Relaxed structures from a DFT study of Pt on Si's site in GeSi3 (P-4m2)

They can include metastable forms and reference structures, such as a clean host or a free molecule. Learned potentials proposed many of the starting structures, and made any amorphous part.

A periodic cell (Ge12PtSi35, charge -3, net moment 1 μB), relaxed in DD-RSH-CAM:
48
Lattice="-3.8855 -7.7711 -5.4926 3.8855 -7.7711 5.4926 -7.7711 3.8855 5.4926" pbc="T T T"
Si -5.831 -5.854 -2.838
Si -1.946 -9.615 -2.695
Si -1.972 -11.618 -1.454
Si -5.808 -3.939 -1.451
Si -5.818 -7.747 -1.416
Si -1.927 -7.622 -1.405
Si -1.953 -4.048 -1.399
Ge -0.064 -11.71 -0.017
Ge -3.856 -7.794 0.001
Ge -0.033 -7.808 0.023
Ge -7.725 -3.855 -0.014
Ge -3.871 -3.857 0.005
Ge -0.047 -3.827 0.02
Si 0.024 -13.622 1.406
Si -0.015 -9.774 1.398
Si -3.919 -9.73 1.422
Si -7.791 -5.8 1.41
Si -3.901 -5.825 1.391
Si 0.015 -5.814 1.368
Si -7.786 -1.957 1.442
Si -3.871 -1.926 1.44
Si 0.031 -1.886 1.42
Si -1.953 -9.736 2.745
Si -1.929 -5.812 2.715
Si 1.928 -5.828 2.737
Pt -9.722 -1.947 2.665
Si -5.823 -1.924 2.718
Si 1.879 -9.826 2.796
Si -5.851 -9.731 2.774
Si -5.836 -5.837 2.755
Si -1.918 -1.923 2.751
Si -1.949 -7.756 4.046
Si 1.916 -7.82 4.033
Si -5.841 -11.679 4.113
Si -5.846 -7.776 4.111
Si -5.864 -3.873 4.075
Si -1.96 -3.882 4.079
Si -5.875 0.001 4.088
Ge -3.86 -7.818 5.493
Ge -0.011 -7.779 5.484
Ge 3.829 -7.749 5.466
Ge -3.919 -3.91 5.5
Ge -0.015 -3.895 5.494
Ge -3.9 0.02 5.484
Si -3.964 -5.871 6.909
Si -0.062 -5.844 6.908
Si -3.893 -1.942 6.888
Si -2.009 -5.831 8.238

A periodic cell (Ge12PtSi35, net moment 2 μB), relaxed in DD-RSH-CAM:
48
Lattice="-3.8855 -7.7711 -5.4926 3.8855 -7.7711 5.4926 -7.7711 3.8855 5.4926" pbc="T T T"
Si -5.834 -5.831 -2.758
Si -1.949 -11.627 -1.412
Si -5.826 -7.761 -1.409
Si -1.937 -7.699 -1.371
Si -1.954 -3.965 -1.371
Si -5.825 -3.886 -1.416
Ge -3.888 -11.652 -0.001
Ge -3.888 -7.765 0.009
Ge 0.005 -7.771 0.012
Ge -7.766 -3.884 -0.01
Ge -3.894 -3.888 0.013
Si -0.002 -13.589 1.413
Si -3.891 -9.72 1.409
Si -0.005 -9.732 1.405
Si -7.766 -5.819 1.401
Si -3.89 -5.828 1.421
Si 0.006 -5.826 1.417
Si -7.766 -1.942 1.41
Si -3.876 -1.933 1.415
Si -0.003 -1.924 1.407
Si -5.833 -9.715 2.745
Si -1.945 -9.714 2.743
Si -9.71 -5.765 2.729
Pt -9.713 -1.945 2.71
Si -5.821 -1.94 2.743
Si -5.832 -5.825 2.755
Si -1.939 -5.82 2.75
Si -1.936 -1.936 2.754
Si -5.827 -11.659 4.081
Si -5.829 -7.775 4.083
Si -1.939 -7.771 4.076
Si 1.943 -7.798 4.091
Si -5.831 -3.88 4.085
Si -1.946 -3.882 4.088
Si -5.831 0.004 4.08
Ge -7.777 -7.763 5.477
Ge -3.881 -7.774 5.483
Ge -0.001 -7.775 5.492
Ge -3.893 -3.889 5.498
Ge -7.769 0.002 5.492
Ge -3.889 0.006 5.49
Si -3.889 -5.841 6.895
Si -0.008 -5.829 6.892
Si -3.888 -1.942 6.893
Si -5.833 -5.896 8.229
Si -1.947 -5.83 8.234
Si -5.826 -1.94 8.238
Ge -3.881 -3.889 10.977

A periodic cell (Ge12PtSi35, charge -2, net moment 2 μB), relaxed in DD-RSH-CAM:
48
Lattice="-3.8855 -7.7711 -5.4926 3.8855 -7.7711 5.4926 -7.7711 3.8855 5.4926" pbc="T T T"
Si -5.913 -5.835 -2.783
Si -1.931 -9.682 -2.729
Si -1.927 -7.679 -1.485
Si -1.942 -3.986 -1.482
Si -1.948 -11.645 -1.423
Si -5.82 -7.758 -1.415
Si -5.827 -3.904 -1.424
Ge -0.035 -15.503 0.015
Ge -0.035 -11.709 0.023
Ge -7.763 -7.76 0.009
Ge -3.843 -7.776 -0.031
Ge -0.036 -7.788 -0.022
Ge -3.849 -3.876 -0.033
Ge -0.04 -3.856 -0.025
Ge -7.733 -3.835 0.042
Si -3.899 -9.708 1.406
Si -0.022 -9.74 1.388
Si -7.759 -5.812 1.417
Si -3.885 -5.826 1.382
Si 0.009 -5.819 1.364
Si -3.815 -1.943 1.405
Si 0.042 -1.915 1.394
Si -0.058 -13.613 1.494
Si -7.69 -1.941 1.521
Pt -9.71 -1.945 2.621
Si -1.951 -9.717 2.748
Si -1.928 -5.818 2.72
Si -5.721 -1.934 2.747
Si -1.89 -1.932 2.743
Si -5.823 -9.715 2.78
Si 1.885 -9.748 2.77
Si -5.812 -5.841 2.766
Si -5.827 -11.648 4.139
Si -5.825 -7.778 4.137
Si -1.95 -7.755 4.067
Si 1.929 -7.78 4.065
Si -5.828 -3.882 4.088
Si -1.946 -3.884 4.077
Si -5.834 0.004 4.096
Ge -3.855 -7.812 5.539
Ge -0.008 -7.771 5.49
Ge -3.889 -3.898 5.51
Ge -0.007 -3.887 5.496
Si -3.941 -5.846 6.921
Si -0.089 -5.832 6.907
Si -3.872 -1.941 6.906
Si -5.836 -1.939 8.224
Si -2.006 -5.813 8.27

A periodic cell (Ge12PtSi35, charge -1, net moment 1 μB), relaxed in DD-RSH-CAM:
48
Lattice="-3.8855 -7.7711 -5.4926 3.8855 -7.7711 5.4926 -7.7711 3.8855 5.4926" pbc="T T T"
Si -5.81 -5.823 -2.763
Si -1.941 -9.703 -2.732
Pt -1.939 -5.818 -2.72
Si -1.942 -11.652 -1.406
Si -5.821 -7.753 -1.407
Si -1.944 -7.757 -1.42
Si -5.824 -3.885 -1.408
Si -1.941 -3.884 -1.415
Ge -0.008 -15.531 0.008
Ge -3.887 -11.653 0.007
Ge -0.004 -11.665 0.01
Ge -7.773 -7.755 -0.002
Ge -3.873 -7.775 0.002
Ge -0.021 -7.78 -0.001
Ge -7.766 -3.861 0.012
Ge -3.874 -3.868 0
Ge -0.017 -3.856 0.002
Si 0.05 -13.602 1.434
Si -3.898 -9.714 1.416
Si -0.001 -9.723 1.413
Si -7.774 -5.814 1.408
Si -3.883 -5.82 1.397
Si 0.001 -5.818 1.388
Si -7.809 -1.928 1.434
Si -3.891 -1.929 1.42
Si 0.008 -1.92 1.42
Si -5.825 -5.818 2.749
Si -1.935 -5.815 2.742
Si 1.935 -5.82 2.74
Si -5.843 -1.926 2.744
Si -5.838 -9.712 2.759
Si -1.946 -9.711 2.751
Si 1.932 -9.71 2.761
Si -1.94 -1.925 2.752
Si -5.833 -11.655 4.099
Si -5.832 -7.761 4.09
Si -1.945 -7.759 4.079
Si 1.938 -7.763 4.087
Si -5.84 -3.871 4.085
Si -1.944 -3.875 4.084
Si -5.842 0.011 4.09
Ge -3.883 -7.772 5.501
Ge -0.004 -7.764 5.499
Ge -3.893 -3.882 5.495
Si -3.898 -5.826 6.903
Si -0.006 -5.824 6.904
Si -3.888 -1.933 6.894
Si -1.95 -5.82 8.245

A periodic cell (Ge12PtSi35, charge +2), relaxed in HSE06:
48
Lattice="-3.8855 -7.7711 -5.4926 3.8855 -7.7711 5.4926 -7.7711 3.8855 5.4926" pbc="T T T"
Si -5.809 -5.823 -2.723
Pt -1.931 -5.826 -2.671
Si -1.937 -11.679 -1.384
Si -1.95 -7.851 -1.418
Si -5.829 -7.778 -1.42
Si -5.841 -3.86 -1.395
Si -1.962 -3.815 -1.414
Ge -3.898 -7.765 -0.02
Ge -11.626 -3.897 -0.008
Ge -7.805 -3.898 -0.001
Ge -3.902 -3.894 -0.008
Si 0.056 -13.587 1.433
Si -3.877 -9.721 1.391
Si -0.01 -9.71 1.411
Si -7.762 -5.845 1.381
Si -3.875 -5.832 1.394
Si -0.014 -5.836 1.396
Si -7.813 -1.938 1.411
Si -3.902 -1.933 1.394
Si -0.027 -1.943 1.39
Si -5.826 -9.707 2.723
Si -1.952 -9.7 2.746
Si -9.715 -5.873 2.681
Si -5.827 -5.827 2.722
Si -1.946 -5.827 2.744
Si -1.956 -1.95 2.739
Si -5.849 -1.952 2.767
Si -5.827 -11.648 4.064
Si -5.821 -7.769 4.064
Si -1.948 -7.77 4.094
Si 1.939 -7.739 4.123
Si -5.82 -3.903 4.083
Si -1.939 -3.888 4.08
Si -5.821 0.008 4.077
Ge -3.909 -7.751 5.49
Ge -0.01 -7.77 5.493
Ge -7.736 -7.741 5.481
Ge -7.771 -3.885 5.459
Ge -3.876 -3.883 5.476
Ge 0.003 -3.882 5.48
Ge -7.769 -0.017 5.454
Ge -3.88 -0.012 5.47
Si -3.864 -5.815 6.887
Si 0.02 -5.822 6.88
Si -3.881 -1.947 6.878
Si -5.816 -5.781 8.197
Si -1.92 -5.83 8.228
Si -5.824 -1.943 8.204

A periodic cell (Ge12PtSi35, charge +1, atomic moments summing to 0.5 μB), relaxed in HSE06:
48
Lattice="-3.8855 -7.7711 -5.4926 3.8855 -7.7711 5.4926 -7.7711 3.8855 5.4926" pbc="T T T"
Ge -3.879 -7.757 -5.473
Si -5.902 -5.813 -2.722
Si -1.948 -11.657 -1.38
Si -5.833 -7.765 -1.412
Si -1.943 -7.769 -1.445
Si -5.851 -3.856 -1.389
Si -1.961 -3.888 -1.439
Ge 0.005 -11.637 0.015
Ge -7.759 -7.776 0.004
Ge -3.883 -7.751 -0.026
Ge -7.787 -3.873 0.035
Ge -3.888 -3.887 -0.018
Si -3.891 -9.704 1.395
Si -0.024 -9.7 1.406
Si -7.744 -5.835 1.404
Si -3.882 -5.823 1.398
Si -0.014 -5.828 1.399
Si -3.846 -1.931 1.392
Si -0.001 -1.94 1.386
Si -0.057 -13.578 1.488
Si -7.712 -1.936 1.481
Si -1.96 -9.695 2.749
Si 1.928 -9.689 2.724
Si -9.702 -5.838 2.698
Si -1.948 -5.822 2.749
Pt -9.712 -1.936 2.707
Si -1.923 -1.94 2.742
Si -5.826 -9.698 2.753
Si -5.814 -5.827 2.759
Si -5.755 -1.946 2.767
Si -5.829 -11.631 4.109
Si -5.824 -7.771 4.112
Si -1.955 -7.765 4.1
Si 1.93 -7.746 4.125
Si -5.808 -3.889 4.1
Si -1.944 -3.88 4.083
Si -5.813 0.006 4.095
Ge -3.893 -7.764 5.531
Ge -0.017 -7.758 5.503
Ge -7.781 -3.873 5.457
Ge -3.873 -3.881 5.503
Ge -0.013 -3.873 5.493
Ge -7.781 -0.011 5.452
Si -3.887 -5.815 6.914
Si -0.043 -5.811 6.897
Si -3.883 -1.941 6.905
Si -5.835 -1.934 8.223
Si -1.958 -5.816 8.266

A periodic cell (Ge12PtSi35), relaxed in HSE06:
48
Lattice="-3.8855 -7.7711 -5.4926 3.8855 -7.7711 5.4926 -7.7711 3.8855 5.4926" pbc="T T T"
Ge -3.897 -7.731 -5.456
Si -6.016 -5.821 -2.724
Si -1.924 -7.677 -1.507
Si -1.959 -3.995 -1.505
Si -1.946 -11.645 -1.396
Si -5.838 -7.773 -1.417
Si -5.861 -3.867 -1.397
Ge -3.857 -7.746 -0.06
Ge -3.866 -3.906 -0.053
Ge -0.019 -11.684 0.034
Ge -7.754 -7.775 0.021
Ge -7.766 -3.837 0.071
Si -3.891 -9.693 1.38
Si -0.038 -9.714 1.377
Si -7.725 -5.825 1.41
Si -3.885 -5.831 1.386
Si -0.011 -5.832 1.384
Si -3.773 -1.953 1.365
Si 0.031 -1.946 1.357
Si -0.174 -13.59 1.558
Si -7.606 -1.945 1.584
Pt -9.723 -1.945 2.535
Si -1.963 -9.699 2.742
Si 1.904 -9.736 2.717
Si -9.688 -5.806 2.698
Si -1.947 -5.829 2.741
Si 1.93 -5.827 2.732
Si -1.877 -1.947 2.73
Si -5.816 -9.704 2.764
Si -5.801 -5.844 2.779
Si -5.633 -1.954 2.766
Si -5.825 -11.627 4.141
Si -5.823 -7.789 4.143
Si -1.962 -7.77 4.097
Si 1.935 -7.774 4.105
Si -5.794 -3.892 4.102
Si -1.946 -3.886 4.079
Si -5.803 -0.007 4.099
Ge -7.791 -3.874 5.438
Ge -7.801 -0.024 5.425
Ge -0.013 -7.766 5.494
Ge -3.87 -3.894 5.52
Ge -0.014 -3.874 5.489
Ge -3.878 -7.813 5.565
Si -3.906 -5.838 6.916
Si -0.119 -5.817 6.891
Si -3.879 -1.945 6.914
Si -2.001 -5.813 8.291

A periodic cell (Ge12PtSi35, charge -1, atomic moments summing to 0.5 μB), relaxed in HSE06:
48
Lattice="-3.8855 -7.7711 -5.4926 3.8855 -7.7711 5.4926 -7.7711 3.8855 5.4926" pbc="T T T"
Si -5.949 -5.825 -2.758
Si -1.953 -4.055 -1.451
Si -1.959 -11.608 -1.42
Si -5.826 -7.752 -1.402
Si -1.933 -7.613 -1.419
Si -5.842 -3.885 -1.406
Ge -0.021 -15.5 0.024
Ge -0.043 -11.672 0.006
Ge -3.897 -11.644 0.004
Ge -7.764 -7.752 0.02
Ge -3.863 -7.764 -0.006
Ge -0.02 -7.77 -0.002
Ge -3.867 -3.895 -0.022
Ge -0.024 -3.88 -0.031
Ge -7.752 -3.83 0.043
Si -3.898 -9.708 1.412
Si -0.016 -9.73 1.39
Si -7.747 -5.798 1.415
Si -3.896 -5.825 1.407
Si 0.007 -5.817 1.391
Si -3.801 -1.942 1.394
Si 0.03 -1.917 1.381
Si -0.119 -13.567 1.486
Si -7.663 -1.911 1.509
Pt -9.726 -1.956 2.566
Si 1.913 -9.799 2.747
Si -1.947 -9.708 2.748
Si -1.936 -5.809 2.735
Si 1.931 -5.818 2.749
Si -9.699 -5.739 2.737
Si -5.702 -1.936 2.746
Si -1.889 -1.929 2.748
Si -5.83 -9.705 2.775
Si -5.818 -5.829 2.785
Si -5.83 -11.637 4.135
Si -5.828 -7.776 4.139
Si -1.939 -7.752 4.072
Si 1.943 -7.798 4.087
Si -5.825 -3.87 4.102
Si -1.949 -3.876 4.09
Si -5.819 0.003 4.097
Ge -3.851 -7.792 5.518
Ge -0.003 -7.77 5.492
Ge -3.891 -3.882 5.517
Si -3.916 -5.84 6.906
Si -0.092 -5.823 6.896
Si -3.886 -1.931 6.912
Si -1.998 -5.812 8.272

A periodic cell (Ge12PtSi35, charge -2), relaxed in HSE06:
48
Lattice="-3.8855 -7.7711 -5.4926 3.8855 -7.7711 5.4926 -7.7711 3.8855 5.4926" pbc="T T T"
Si -5.853 -5.845 -2.822
Si -1.973 -11.583 -1.451
Si -5.808 -3.921 -1.453
Si -5.828 -7.745 -1.411
Si -1.914 -7.557 -1.379
Si -1.984 -4.095 -1.34
Ge -0.062 -11.674 -0.033
Ge -0.011 -7.777 0.024
Ge -3.865 -7.75 -0.003
Ge -7.727 -3.872 -0.045
Ge -3.902 -3.863 0.031
Ge -0.036 -3.862 0.02
Si -0.029 -13.596 1.381
Si -0.011 -9.752 1.379
Si -3.904 -9.706 1.397
Si -7.775 -5.799 1.389
Si -3.911 -5.818 1.422
Si 0.012 -5.82 1.409
Si -7.766 -1.985 1.411
Si -3.871 -1.916 1.43
Si 0.013 -1.9 1.396
Pt -9.737 -1.925 2.626
Si -5.841 -9.72 2.747
Si -1.948 -9.726 2.728
Si -1.943 -5.817 2.739
Si -9.711 -5.681 2.747
Si -5.82 -1.929 2.714
Si -1.925 -1.923 2.75
Si 1.905 -9.868 2.756
Si -5.847 -5.831 2.767
Si 1.932 -5.825 2.752
Si -5.837 -11.667 4.092
Si -5.847 -7.782 4.104
Si -1.951 -7.771 4.062
Si 1.93 -7.842 4.053
Si -5.85 -3.867 4.081
Si -1.961 -3.879 4.088
Si -5.867 -0.002 4.084
Ge -3.873 -7.82 5.484
Ge -0.008 -7.776 5.478
Ge 3.849 -7.754 5.461
Ge -3.916 -3.904 5.502
Ge -0.015 -3.873 5.486
Ge -3.906 0.015 5.485
Si -3.93 -5.875 6.888
Si -0.049 -5.83 6.882
Si -3.899 -1.941 6.886
Si -1.988 -5.832 8.229

A periodic cell (Ge12PtSi35, charge -4), relaxed in HSE06:
48
Lattice="-3.8855 -7.7711 -5.4926 3.8855 -7.7711 5.4926 -7.7711 3.8855 5.4926" pbc="T T T"
Si -5.787 -5.837 -2.85
Si -1.945 -9.653 -2.674
Si -1.918 -7.661 -1.454
Si -5.787 -3.925 -1.453
Si -1.954 -11.631 -1.447
Si -5.802 -7.729 -1.42
Si -1.924 -3.955 -1.449
Ge -0.042 -11.715 -0.01
Ge -3.829 -7.796 -0.018
Ge -0.044 -7.811 0.008
Ge -7.774 -7.73 -0.018
Ge -7.707 -3.834 -0.005
Ge -3.833 -3.835 -0.021
Ge -0.048 -3.793 0.012
Si 0.029 -5.796 1.326
Si 0.095 -13.619 1.417
Si -0.001 -9.767 1.4
Si -3.913 -9.725 1.411
Si -7.79 -5.789 1.413
Si -3.876 -5.811 1.359
Si -3.873 -1.916 1.432
Si 0.045 -1.867 1.424
Si -7.807 -1.937 1.452
Si -1.944 -9.725 2.737
Si -5.813 -5.819 2.742
Si -1.903 -5.792 2.694
Pt -9.695 -1.922 2.711
Si -5.827 -1.908 2.711
Si -1.914 -1.902 2.741
Si -5.841 -9.717 2.773
Si 1.878 -9.74 2.813
Si 1.913 -7.759 4.025
Si -1.941 -7.736 4.03
Si -5.833 -11.663 4.123
Si -5.829 -7.756 4.111
Si -5.862 -3.857 4.075
Si -1.948 -3.865 4.071
Si -5.873 0.016 4.087
Ge -3.844 -7.808 5.5
Ge -0.01 -7.761 5.477
Ge 3.827 -7.724 5.467
Ge -3.907 -3.903 5.495
Ge -0.004 -3.898 5.49
Si -3.961 -5.857 6.917
Si -0.043 -5.839 6.912
Si -3.877 -1.927 6.872
Si -1.993 -5.813 8.239
Si -5.832 -1.916 8.203

A periodic cell (Ge12PtSi35, charge -3, atomic moments summing to 0.5 μB), relaxed in HSE06:
48
Lattice="-3.8855 -7.7711 -5.4926 3.8855 -7.7711 5.4926 -7.7711 3.8855 5.4926" pbc="T T T"
Si -5.834 -5.854 -2.834
Si -1.945 -9.617 -2.697
Si -1.973 -11.618 -1.45
Si -5.819 -7.748 -1.409
Si -1.928 -7.621 -1.404
Si -1.953 -4.047 -1.396
Si -5.807 -3.939 -1.446
Ge -0.065 -11.707 -0.017
Ge -3.855 -7.795 0.001
Ge -0.035 -7.808 0.022
Ge -7.726 -3.854 -0.017
Ge -3.87 -3.857 0.004
Ge -0.049 -3.83 0.022
Si 0.019 -13.619 1.402
Si -0.009 -9.772 1.395
Si -3.917 -9.73 1.421
Si -7.79 -5.8 1.404
Si -3.901 -5.825 1.387
Si 0.013 -5.816 1.367
Si -7.789 -1.957 1.434
Si -3.871 -1.928 1.437
Si 0.032 -1.888 1.416
Si -1.949 -9.737 2.744
Si -1.931 -5.812 2.716
Si 1.925 -5.829 2.739
Pt -9.725 -1.946 2.662
Si -5.825 -1.925 2.717
Si 1.887 -9.824 2.794
Si -5.85 -9.73 2.774
Si -5.836 -5.836 2.754
Si -1.918 -1.922 2.752
Si -1.946 -7.758 4.049
Si 1.917 -7.82 4.038
Si -5.843 -11.678 4.117
Si -5.847 -7.775 4.115
Si -5.865 -3.872 4.079
Si -1.961 -3.882 4.084
Si -5.876 -0.001 4.093
Ge -3.859 -7.818 5.49
Ge -0.011 -7.78 5.484
Ge 3.827 -7.748 5.469
Ge -3.92 -3.908 5.501
Ge -0.016 -3.893 5.495
Ge -3.902 0.019 5.485
Si -3.957 -5.871 6.902
Si -0.061 -5.843 6.902
Si -3.895 -1.942 6.887
Si -2.006 -5.832 8.239

A periodic cell (Ge12PtSi35, atomic moments summing to 1 μB), relaxed in HSE06:
48
Lattice="-3.8855 -7.7711 -5.4926 3.8855 -7.7711 5.4926 -7.7711 3.8855 5.4926" pbc="T T T"
Si -5.838 -5.83 -2.755
Si -1.952 -11.629 -1.408
Si -5.826 -7.762 -1.404
Si -1.937 -7.699 -1.365
Si -1.956 -3.965 -1.366
Si -5.825 -3.886 -1.411
Ge -7.774 -7.763 -0.003
Ge -3.888 -7.764 0.011
Ge 0.004 -7.771 0.014
Ge -7.767 -3.885 -0.011
Ge -3.896 -3.889 0.015
Si -0.009 -13.587 1.405
Si -3.889 -9.72 1.405
Si -0.004 -9.732 1.403
Si -7.766 -5.818 1.398
Si -3.889 -5.828 1.419
Si 0.006 -5.826 1.414
Si -7.758 -1.942 1.402
Si -3.875 -1.933 1.411
Si -0.004 -1.925 1.403
Si -5.832 -9.714 2.744
Si -1.944 -9.714 2.744
Si -9.711 -5.766 2.729
Pt -9.713 -1.945 2.703
Si -5.818 -1.942 2.745
Si -5.832 -5.824 2.755
Si -1.939 -5.821 2.753
Si -1.937 -1.937 2.755
Si -5.826 -11.658 4.083
Si -5.83 -7.774 4.085
Si -1.938 -7.772 4.081
Si 1.944 -7.797 4.095
Si -5.832 -3.882 4.091
Si -1.95 -3.883 4.093
Si -5.83 0.002 4.084
Ge -7.778 -7.76 5.474
Ge -3.882 -7.772 5.481
Ge 0 -7.776 5.492
Ge -3.896 -3.889 5.5
Ge -0.006 -3.879 5.492
Ge -7.768 0.001 5.492
Si -3.886 -5.841 6.892
Si -0.007 -5.829 6.886
Si -3.887 -1.94 6.889
Si -5.83 -5.895 8.228
Si -1.945 -5.831 8.235
Si -5.826 -1.941 8.238
Ge -3.879 -3.89 10.974

A periodic cell (Ge12PtSi35, charge -2, atomic moments summing to 1 μB), relaxed in HSE06:
48
Lattice="-3.8855 -7.7711 -5.4926 3.8855 -7.7711 5.4926 -7.7711 3.8855 5.4926" pbc="T T T"
Si -5.913 -5.835 -2.78
Si -1.932 -9.681 -2.73
Si -1.927 -7.679 -1.48
Si -1.94 -3.986 -1.478
Si -1.95 -11.644 -1.419
Si -5.82 -7.759 -1.409
Si -5.823 -3.904 -1.419
Ge -0.036 -15.504 0.015
Ge -0.037 -11.706 0.021
Ge -7.764 -7.76 0.009
Ge -3.843 -7.779 -0.029
Ge -0.036 -7.786 -0.021
Ge -3.847 -3.876 -0.031
Ge -0.039 -3.858 -0.023
Ge -7.731 -3.835 0.037
Si -3.896 -9.71 1.405
Si -0.016 -9.739 1.385
Si -7.76 -5.811 1.411
Si -3.886 -5.827 1.378
Si 0.009 -5.82 1.364
Si -3.818 -1.943 1.402
Si 0.04 -1.916 1.391
Si -0.062 -13.611 1.485
Si -7.691 -1.942 1.513
Pt -9.713 -1.945 2.618
Si -1.947 -9.717 2.748
Si -1.93 -5.818 2.721
Si 1.935 -5.825 2.735
Si -5.724 -1.934 2.747
Si -1.892 -1.933 2.744
Si -5.823 -9.714 2.779
Si 1.892 -9.748 2.768
Si -5.813 -5.841 2.763
Si -5.827 -11.648 4.142
Si -5.827 -7.777 4.138
Si -1.949 -7.756 4.07
Si 1.929 -7.781 4.069
Si -5.829 -3.883 4.091
Si -1.948 -3.884 4.082
Si -5.834 0.003 4.1
Ge -3.856 -7.812 5.535
Ge -0.01 -7.772 5.491
Ge -3.892 -3.896 5.51
Ge -0.01 -3.887 5.497
Si -3.935 -5.845 6.914
Si -0.086 -5.832 6.903
Si -3.873 -1.94 6.904
Si -2.002 -5.814 8.27

A periodic cell (Ge12PtSi35, charge -1, atomic moments summing to 1.5 μB), relaxed in HSE06:
48
Lattice="-3.8855 -7.7711 -5.4926 3.8855 -7.7711 5.4926 -7.7711 3.8855 5.4926" pbc="T T T"
Si -5.814 -5.822 -2.758
Si -1.94 -9.702 -2.734
Pt -1.941 -5.817 -2.724
Si -1.945 -11.65 -1.401
Si -5.822 -7.755 -1.403
Si -1.944 -7.758 -1.414
Si -5.822 -3.883 -1.404
Si -1.941 -3.883 -1.41
Ge -0.01 -15.532 0.008
Ge -3.891 -11.651 0.007
Ge -0.007 -11.662 0.01
Ge -7.774 -7.756 -0.002
Ge -3.874 -7.774 0.003
Ge -0.02 -7.778 0
Ge -7.765 -3.864 0.009
Ge -3.873 -3.868 0.002
Ge -0.017 -3.86 0.003
Si 0.042 -13.601 1.427
Si -3.895 -9.713 1.413
Si 0.004 -9.721 1.409
Si -7.773 -5.815 1.403
Si -3.884 -5.82 1.395
Si -0.001 -5.819 1.389
Si -7.804 -1.93 1.426
Si -3.888 -1.928 1.415
Si 0.01 -1.923 1.414
Si -1.943 -9.711 2.749
Si -1.938 -5.815 2.744
Si 1.934 -5.821 2.744
Si -5.84 -1.926 2.743
Si -5.837 -9.713 2.758
Si 1.938 -9.709 2.758
Si -5.826 -5.818 2.75
Si -1.938 -1.926 2.752
Si -5.833 -11.655 4.103
Si -5.834 -7.762 4.094
Si -1.945 -7.761 4.083
Si 1.937 -7.765 4.092
Si -5.84 -3.871 4.088
Si -1.947 -3.874 4.089
Si -5.842 0.01 4.093
Ge -3.883 -7.772 5.498
Ge -0.006 -7.762 5.499
Ge -3.896 -3.879 5.496
Si -3.893 -5.825 6.897
Si -0.006 -5.823 6.9
Si -3.89 -1.933 6.893
Si -1.948 -5.82 8.246

A periodic cell (Ge12PtSi35, charge +2), relaxed in DD-RSH-CAM:
48
Lattice="-3.8855 -7.7711 -5.4926 3.8855 -7.7711 5.4926 -7.7711 3.8855 5.4926" pbc="T T T"
Si -5.81 -5.821 -2.718
Pt -1.931 -5.825 -2.674
Si -1.936 -11.675 -1.379
Si -1.954 -7.854 -1.409
Si -5.83 -7.775 -1.417
Si -5.847 -3.859 -1.392
Si -1.961 -3.814 -1.4
Ge -3.903 -7.765 -0.016
Ge -11.619 -3.902 -0.007
Ge -7.814 -3.898 -0.001
Ge -3.909 -3.898 -0.007
Si 0.05 -13.589 1.428
Si -3.879 -9.723 1.39
Si -0.01 -9.71 1.409
Si -7.756 -5.844 1.376
Si -3.875 -5.834 1.393
Si -0.016 -5.836 1.396
Si -7.808 -1.936 1.401
Si -3.903 -1.934 1.39
Si -0.03 -1.946 1.388
Si -5.83 -9.707 2.722
Si -1.953 -9.7 2.746
Si -9.713 -5.867 2.674
Si -5.825 -5.826 2.726
Si -1.948 -5.827 2.748
Si -1.959 -1.947 2.74
Si -5.853 -1.952 2.771
Si -5.827 -11.651 4.059
Si -5.82 -7.771 4.063
Si -1.944 -7.772 4.096
Si 1.944 -7.742 4.126
Si -5.819 -3.903 4.085
Si -1.939 -3.886 4.079
Si -5.816 0.01 4.076
Ge -0.006 -7.77 5.494
Ge -7.732 -7.738 5.483
Ge -3.91 -7.749 5.486
Ge -7.77 -3.88 5.46
Ge -3.875 -3.88 5.477
Ge 0 -3.881 5.481
Ge -7.762 -0.021 5.455
Ge -3.881 -0.012 5.474
Si -3.859 -5.815 6.878
Si 0.024 -5.822 6.875
Si -3.885 -1.946 6.876
Si -5.812 -5.788 8.192
Si -1.918 -5.831 8.224
Si -5.826 -1.941 8.207

A periodic cell (Ge12PtSi35, charge +1, atomic moments summing to 0.5 μB), relaxed in DD-RSH-CAM:
48
Lattice="-3.8855 -7.7711 -5.4926 3.8855 -7.7711 5.4926 -7.7711 3.8855 5.4926" pbc="T T T"
Ge -3.875 -7.754 -5.47
Si -5.913 -5.815 -2.717
Si -1.944 -11.651 -1.378
Si -5.838 -7.769 -1.411
Si -1.942 -7.761 -1.44
Si -5.854 -3.856 -1.389
Si -1.963 -3.894 -1.432
Ge -3.896 -11.64 0.002
Ge 0.007 -11.642 0.019
Ge -7.763 -7.774 0.008
Ge -3.887 -7.747 -0.03
Ge -7.791 -3.866 0.039
Ge -3.893 -3.894 -0.019
Si -3.888 -9.699 1.391
Si -0.027 -9.703 1.401
Si -7.744 -5.83 1.4
Si -3.881 -5.826 1.398
Si -0.014 -5.827 1.398
Si -3.841 -1.936 1.387
Si -0.001 -1.939 1.38
Si -0.07 -13.58 1.491
Si -7.697 -1.937 1.486
Si -9.703 -5.826 2.695
Pt -9.712 -1.933 2.696
Si -1.92 -1.942 2.742
Si -5.825 -9.699 2.751
Si -1.961 -9.69 2.753
Si -5.816 -5.831 2.76
Si -1.948 -5.819 2.753
Si -5.746 -1.945 2.775
Si -5.828 -11.631 4.11
Si -5.825 -7.775 4.113
Si -1.954 -7.762 4.106
Si 1.937 -7.753 4.123
Si -5.808 -3.893 4.099
Si -1.944 -3.879 4.089
Si -5.811 0.012 4.094
Ge -3.897 -7.771 5.532
Ge -0.011 -7.761 5.503
Ge -7.778 -3.868 5.459
Ge -3.876 -3.879 5.505
Ge -7.778 -0.015 5.451
Si -3.886 -5.818 6.903
Si -0.048 -5.812 6.891
Si -3.884 -1.939 6.902
Si -5.842 -5.815 8.208
Si -5.835 -1.934 8.225
Si -1.962 -5.812 8.263
